Relaxed structures: Fd-3m ZrMo2(111) on Fd-3m HfMo2(111)

1 cell of ZrMo2(111) on 1 of HfMo2(111), with [01-1] along [10-1]; the film is strained by −0.7% and −0.7% in the plane and +0.4% along its normal. The learned potential PET-MAD placed the film on the substrate, for up to three pairs of terminations. DFT then relaxed up to 6 Å on each side of the interface, with the rest of the substrate held and the rest of the film rigid, and the same atoms of each slab alone.

The interface (6 Hf, 24 Mo and 6 Zr atoms), relaxed in r2SCAN+rVV10:
36
Lattice="5.3282 0 0 -2.6641 4.6144 0 0 0 38.4" pbc="T T F"
Mo 1.289 0.737 7.141
Mo 4.044 0.738 7.14
Mo 2.661 3.127 7.149
Hf 0 3.077 8.615
Mo 2.664 1.537 9.196
Hf 5.326 0 9.734
Mo -1.331 2.306 11.334
Mo 1.331 2.306 11.334
Mo -0.002 4.61 11.332
Hf 0 0 12.951
Mo 0 3.074 13.506
Hf 2.663 1.537 14.048
Mo 0 1.535 15.676
Mo -1.332 3.842 15.674
Mo 1.332 3.843 15.676
Hf 2.662 1.535 17.299
Mo 2.662 4.611 17.845
Hf -0.001 3.072 18.381
Mo 1.333 0.766 20.009
Mo 3.991 0.767 20.01
Mo 2.663 3.07 20.009
Zr 0 3.07 21.651
Mo 2.663 1.532 22.203
Zr 2.666 4.607 22.753
Mo 1.33 2.302 24.405
Mo 3.997 2.302 24.402
Mo -0.001 4.606 24.403
Zr 2.66 4.61 26.051
Mo -0.004 3.071 26.612
Zr 2.66 1.536 27.145
Mo -0.001 1.539 28.787
Mo -1.331 3.842 28.786
Mo 1.329 3.844 28.784
Zr 2.663 1.538 30.4
Mo 2.666 4.607 30.882
Zr -0.007 3.079 31.355

The strained slab of Fd-3m ZrMo2(111) alone (12 Mo and 6 Zr atoms), relaxed in r2SCAN+rVV10:
18
Lattice="5.3282 0 0 -2.6641 4.6144 0 0 0 25.6" pbc="T T F"
Mo 4.111 0.798 7.119
Mo 1.313 0.67 7.171
Mo 2.58 3.103 7.161
Zr 0.002 3.058 8.656
Mo 2.661 1.522 9.275
Zr 2.667 4.597 9.798
Mo 1.327 2.296 11.458
Mo 4.001 2.297 11.455
Mo 0.001 4.594 11.455
Zr 2.663 4.604 13.115
Mo 0 3.066 13.676
Zr 2.663 1.53 14.21
Mo 1.333 3.839 15.848
Mo 0.002 1.533 15.851
Mo -1.328 3.836 15.85
Zr 2.667 1.533 17.465
Mo 2.669 4.602 17.946
Zr -0.004 3.073 18.419

The interface (6 Hf, 24 Mo and 6 Zr atoms), relaxed in r2SCAN+rVV10:
36
Lattice="5.3282 0 0 -2.6641 4.6144 0 0 0 38.4" pbc="T T F"
Hf 2.669 1.548 7.113
Mo 0.009 0.002 7.528
Hf 0.009 3.083 8.045
Mo 1.337 0.77 9.645
Mo 4.001 0.77 9.648
Mo 2.668 3.074 9.647
Hf 0.003 3.079 11.274
Mo 2.664 1.537 11.796
Hf 0 0 12.339
Mo 2.662 0.001 13.972
Mo 1.332 2.306 13.969
Mo 3.993 2.307 13.972
Hf 5.323 0.001 15.598
Mo -0.004 3.076 16.145
Hf 2.659 1.538 16.68
Mo -0.006 1.535 18.308
Mo -1.34 3.846 18.311
Mo 1.329 3.847 18.307
Zr 2.658 1.538 19.949
Mo 5.323 0 20.506
Zr -0.004 3.074 21.053
Mo 1.326 0.768 22.701
Mo 3.991 0.768 22.699
Mo 2.658 3.074 22.699
Zr -0.006 3.075 24.347
Mo 2.658 1.534 24.895
Zr 2.659 4.612 25.453
Mo 1.332 2.309 27.105
Mo 3.996 2.297 27.102
Mo -0.012 4.609 27.103
Zr 2.658 4.611 28.725
Mo -0.005 3.072 29.308
Zr 2.659 1.532 29.833
Mo 0.221 1.477 31.372
Mo -1.506 3.667 31.359
Mo 1.274 4.067 31.375

The strained slab of Fd-3m ZrMo2(111) alone (12 Mo and 6 Zr atoms), relaxed in r2SCAN+rVV10:
18
Lattice="5.3282 0 0 -2.6641 4.6144 0 0 0 25.6" pbc="T T F"
Zr 2.658 1.542 7.131
Mo 2.654 4.614 7.652
Zr -0.01 3.075 8.169
Mo 1.322 0.772 9.755
Mo 3.976 0.775 9.757
Mo 2.649 3.072 9.756
Zr -0.015 3.078 11.395
Mo 2.652 1.535 11.924
Zr 2.651 4.613 12.492
Mo 1.324 2.311 14.144
Mo 3.989 2.299 14.141
Mo -0.02 4.61 14.142
Zr 2.65 4.612 15.764
Mo -0.012 3.074 16.347
Zr 2.651 1.534 16.872
Mo 0.213 1.479 18.411
Mo -1.513 3.669 18.398
Mo 1.266 4.068 18.414

The interface (6 Hf, 24 Mo and 6 Zr atoms), relaxed in r2SCAN+rVV10:
36
Lattice="5.3282 0 0 -2.6641 4.6144 0 0 0 38.4" pbc="T T F"
Hf 2.669 1.548 6.944
Mo 0.009 0.002 7.359
Hf 0.009 3.083 7.876
Mo 1.337 0.77 9.476
Mo 4.001 0.77 9.48
Mo 2.668 3.074 9.478
Hf 0.003 3.079 11.105
Mo 2.664 1.537 11.628
Hf 0 0 12.17
Mo 2.664 0.006 13.812
Mo 1.335 2.308 13.812
Mo 3.99 2.305 13.789
Hf 0.002 0.001 15.433
Mo 0.037 3.102 15.95
Hf 2.669 1.56 16.552
Mo -0.003 1.562 18.027
Mo -1.346 3.895 18.031
Mo 1.388 3.816 18.388
Mo 2.807 1.296 19.753
Mo 0.296 0.992 20.396
Mo -1.011 3.267 20.405
Zr 1.574 3.383 21.846
Mo 1.609 0.32 22.44
Zr 4.222 1.837 22.981
Mo 1.539 1.834 24.611
Mo 0.209 4.136 24.604
Mo 2.859 4.132 24.644
Zr 4.193 1.83 26.267
Mo 1.528 3.367 26.828
Zr 1.53 0.293 27.362
Mo 4.196 0.288 29.003
Mo 0.202 2.599 29.004
Mo 2.864 2.599 29
Zr 1.534 0.291 30.617
Mo 4.193 1.824 31.099
Zr 1.533 3.374 31.571
